Relaxed crystal structures

SbF5 (C2/c), relaxed in rev-vdW-DF2:
{"group": "C2/c", "cell": {"a": 9.803, "b": 5.114, "c": 7.701, "beta": 113.35}, "sites": [["Sb", "4a", 0, 0, 0], ["F", "4e", 0, 0.1484, 0.25], ["F", "8f", 0.0907, 0.3063, 0.9621], ["F", "8f", 0.1881, 0.1483, 0.634]]}

NbSb7F40 (P-1), relaxed in rev-vdW-DF2:
{"group": "P-1", "cell": {"a": 9.244, "b": 9.264, "c": 9.761, "alpha": 71.03, "beta": 70.97, "gamma": 67.17}, "sites": [["Nb", "1a", 0, 0, 0], ["Sb", "1e", 0.5, 0.5, 0], ["Sb", "1f", 0.5, 0, 0.5], ["Sb", "1g", 0, 0.5, 0.5], ["Sb", "2i", 0.25, 0.2503, 0.0003], ["Sb", "2i", 0.2498, 0.7504, 0.4998], ["F", "2i", 0.0322, 0.8393, 0.5905], ["F", "2i", 0.0326, 0.3398, 0.0913], ["F", "2i", 0.088, 0.2836, 0.5928], ["F", "2i", 0.091, 0.7843, 0.0889], ["F", "2i", 0.1016, 0.9548, 0.812], ["F", "2i", 0.1025, 0.4507, 0.3126], ["F", "2i", 0.1951, 0.0553, 0.0002], ["F", "2i", 0.1987, 0.5515, 0.5002], ["F", "2i", 0.203, 0.3517, 0.812], ["F", "2i", 0.2027, 0.851, 0.3114], ["F", "2i", 0.297, 0.1489, 0.1886], ["F", "2i", 0.2967, 0.6498, 0.6882], ["F", "2i", 0.3009, 0.4491, 0.0005], ["F", "2i", 0.3014, 0.9491, 0.4986], ["F", "2i", 0.398, 0.0458, 0.6889], ["F", "2i", 0.3995, 0.5463, 0.1888], ["F", "2i", 0.4109, 0.2172, 0.4102], ["F", "2i", 0.4107, 0.7172, 0.9099], ["F", "2i", 0.4675, 0.1614, 0.9094], ["F", "2i", 0.4672, 0.6611, 0.409]]}

BiSb7F40 (P-1), relaxed in rev-vdW-DF2:
{"group": "P-1", "cell": {"a": 9.281, "b": 9.296, "c": 9.798, "alpha": 71.12, "beta": 70.75, "gamma": 66.87}, "sites": [["Bi", "1a", 0, 0, 0], ["Sb", "1e", 0.5, 0.5, 0], ["Sb", "1f", 0.5, 0, 0.5], ["Sb", "1g", 0, 0.5, 0.5], ["Sb", "2i", 0.2487, 0.2567, 0.9994], ["Sb", "2i", 0.2496, 0.7498, 0.5017], ["F", "2i", 0.0465, 0.3973, 0.6874], ["F", "2i", 0.0509, 0.2131, 0.9986], ["F", "2i", 0.0509, 0.8957, 0.1978], ["F", "2i", 0.0521, 0.6967, 0.5023], ["F", "2i", 0.1464, 0.7977, 0.6895], ["F", "2i", 0.1506, 0.3039, 0.188], ["F", "2i", 0.1603, 0.9661, 0.4114], ["F", "2i", 0.164, 0.4743, 0.9095], ["F", "2i", 0.2175, 0.4109, 0.409], ["F", "2i", 0.2307, 0.9104, 0.9026], ["F", "2i", 0.2824, 0.5917, 0.0897], ["F", "2i", 0.2828, 0.0916, 0.5905], ["F", "2i", 0.3359, 0.0393, 0.0891], ["F", "2i", 0.34, 0.5339, 0.592], ["F", "2i", 0.3513, 0.7022, 0.3137], ["F", "2i", 0.3519, 0.2092, 0.8113], ["F", "2i", 0.4468, 0.8026, 0.5017], ["F", "2i", 0.4499, 0.3028, 0.9997], ["F", "2i", 0.4537, 0.0997, 0.3123], ["F", "2i", 0.4552, 0.6005, 0.8117]]}

Sb7(AsF6)F34 (P-1), relaxed in rev-vdW-DF2:
{"group": "P-1", "cell": {"a": 9.185, "b": 9.206, "c": 9.776, "alpha": 71.27, "beta": 71.15, "gamma": 67.69}, "sites": [["Sb", "1a", 0, 0, 0], ["Sb", "1e", 0.5, 0.5, 0], ["Sb", "1f", 0.5, 0, 0.5], ["Sb", "2i", 0.2434, 0.7478, 0.4997], ["Sb", "2i", 0.2509, 0.2487, 0.0003], ["As", "1g", 0, 0.5, 0.5], ["F", "2i", 0.0267, 0.8399, 0.5909], ["F", "2i", 0.0333, 0.3373, 0.0921], ["F", "2i", 0.0826, 0.3028, 0.5843], ["F", "2i", 0.0854, 0.7819, 0.0898], ["F", "2i", 0.0939, 0.4552, 0.3292], ["F", "2i", 0.1012, 0.9538, 0.8117], ["F", "2i", 0.1878, 0.5485, 0.4999], ["F", "2i", 0.1965, 0.8505, 0.3121], ["F", "2i", 0.2017, 0.047, 0.0022], ["F", "2i", 0.2025, 0.3471, 0.813], ["F", "2i", 0.291, 0.6459, 0.6872], ["F", "2i", 0.2986, 0.1496, 0.1879], ["F", "2i", 0.299, 0.4505, 0.9998], ["F", "2i", 0.3011, 0.9451, 0.4997], ["F", "2i", 0.3966, 0.0483, 0.6874], ["F", "2i", 0.3983, 0.5461, 0.1882], ["F", "2i", 0.4101, 0.2164, 0.409], ["F", "2i", 0.4117, 0.7175, 0.9101], ["F", "2i", 0.4605, 0.6576, 0.4084], ["F", "2i", 0.4691, 0.1622, 0.9091]]}

Sb7(PF6)F34 (P-1), relaxed in rev-vdW-DF2:
{"group": "P-1", "cell": {"a": 9.121, "b": 9.185, "c": 9.779, "alpha": 71.44, "beta": 71.22, "gamma": 67.99}, "sites": [["Sb", "1a", 0, 0, 0], ["Sb", "1e", 0.5, 0.5, 0], ["Sb", "1f", 0.5, 0, 0.5], ["Sb", "2i", 0.2378, 0.7465, 0.4995], ["Sb", "2i", 0.2515, 0.2481, 0.9994], ["P", "1g", 0, 0.5, 0.5], ["F", "2i", 0.0211, 0.8404, 0.5913], ["F", "2i", 0.033, 0.3362, 0.0916], ["F", "2i", 0.0775, 0.3193, 0.5781], ["F", "2i", 0.0825, 0.7822, 0.0915], ["F", "2i", 0.0875, 0.4579, 0.3431], ["F", "2i", 0.1015, 0.9513, 0.8127], ["F", "2i", 0.1772, 0.5475, 0.4994], ["F", "2i", 0.1906, 0.8503, 0.3125], ["F", "2i", 0.2026, 0.3443, 0.8125], ["F", "2i", 0.2043, 0.0445, 0.0024], ["F", "2i", 0.2861, 0.643, 0.6862], ["F", "2i", 0.2977, 0.4518, 0.998], ["F", "2i", 0.2998, 0.1505, 0.1868], ["F", "2i", 0.301, 0.9415, 0.4999], ["F", "2i", 0.3957, 0.0479, 0.6874], ["F", "2i", 0.3966, 0.5453, 0.1882], ["F", "2i", 0.408, 0.2159, 0.4099], ["F", "2i", 0.412, 0.7175, 0.9105], ["F", "2i", 0.455, 0.6543, 0.4076], ["F", "2i", 0.4711, 0.1632, 0.9082]]}

TaSb7F40 (P-1), relaxed in rev-vdW-DF2:
{"group": "P-1", "cell": {"a": 9.244, "b": 9.253, "c": 9.749, "alpha": 71.09, "beta": 70.91, "gamma": 67.16}, "sites": [["Ta", "1a", 0, 0, 0], ["Sb", "1e", 0.5, 0.5, 0], ["Sb", "1f", 0.5, 0, 0.5], ["Sb", "1g", 0, 0.5, 0.5], ["Sb", "2i", 0.2492, 0.2512, 0.0003], ["Sb", "2i", 0.2496, 0.7505, 0.5001], ["F", "2i", 0.0316, 0.3402, 0.0916], ["F", "2i", 0.0317, 0.8393, 0.5906], ["F", "2i", 0.0881, 0.2834, 0.5926], ["F", "2i", 0.0919, 0.7827, 0.0888], ["F", "2i", 0.1023, 0.9548, 0.8103], ["F", "2i", 0.1026, 0.4505, 0.3123], ["F", "2i", 0.1936, 0.0545, 0.0002], ["F", "2i", 0.1989, 0.5514, 0.4999], ["F", "2i", 0.2022, 0.3513, 0.8119], ["F", "2i", 0.2034, 0.8511, 0.3113], ["F", "2i", 0.2958, 0.1485, 0.1886], ["F", "2i", 0.296, 0.6494, 0.6888], ["F", "2i", 0.3003, 0.4495, 0.0004], ["F", "2i", 0.3012, 0.9493, 0.4993], ["F", "2i", 0.3985, 0.0465, 0.6891], ["F", "2i", 0.3997, 0.5468, 0.1889], ["F", "2i", 0.4109, 0.2173, 0.4099], ["F", "2i", 0.412, 0.7174, 0.9096], ["F", "2i", 0.4664, 0.1609, 0.9092], ["F", "2i", 0.4674, 0.661, 0.4094]]}
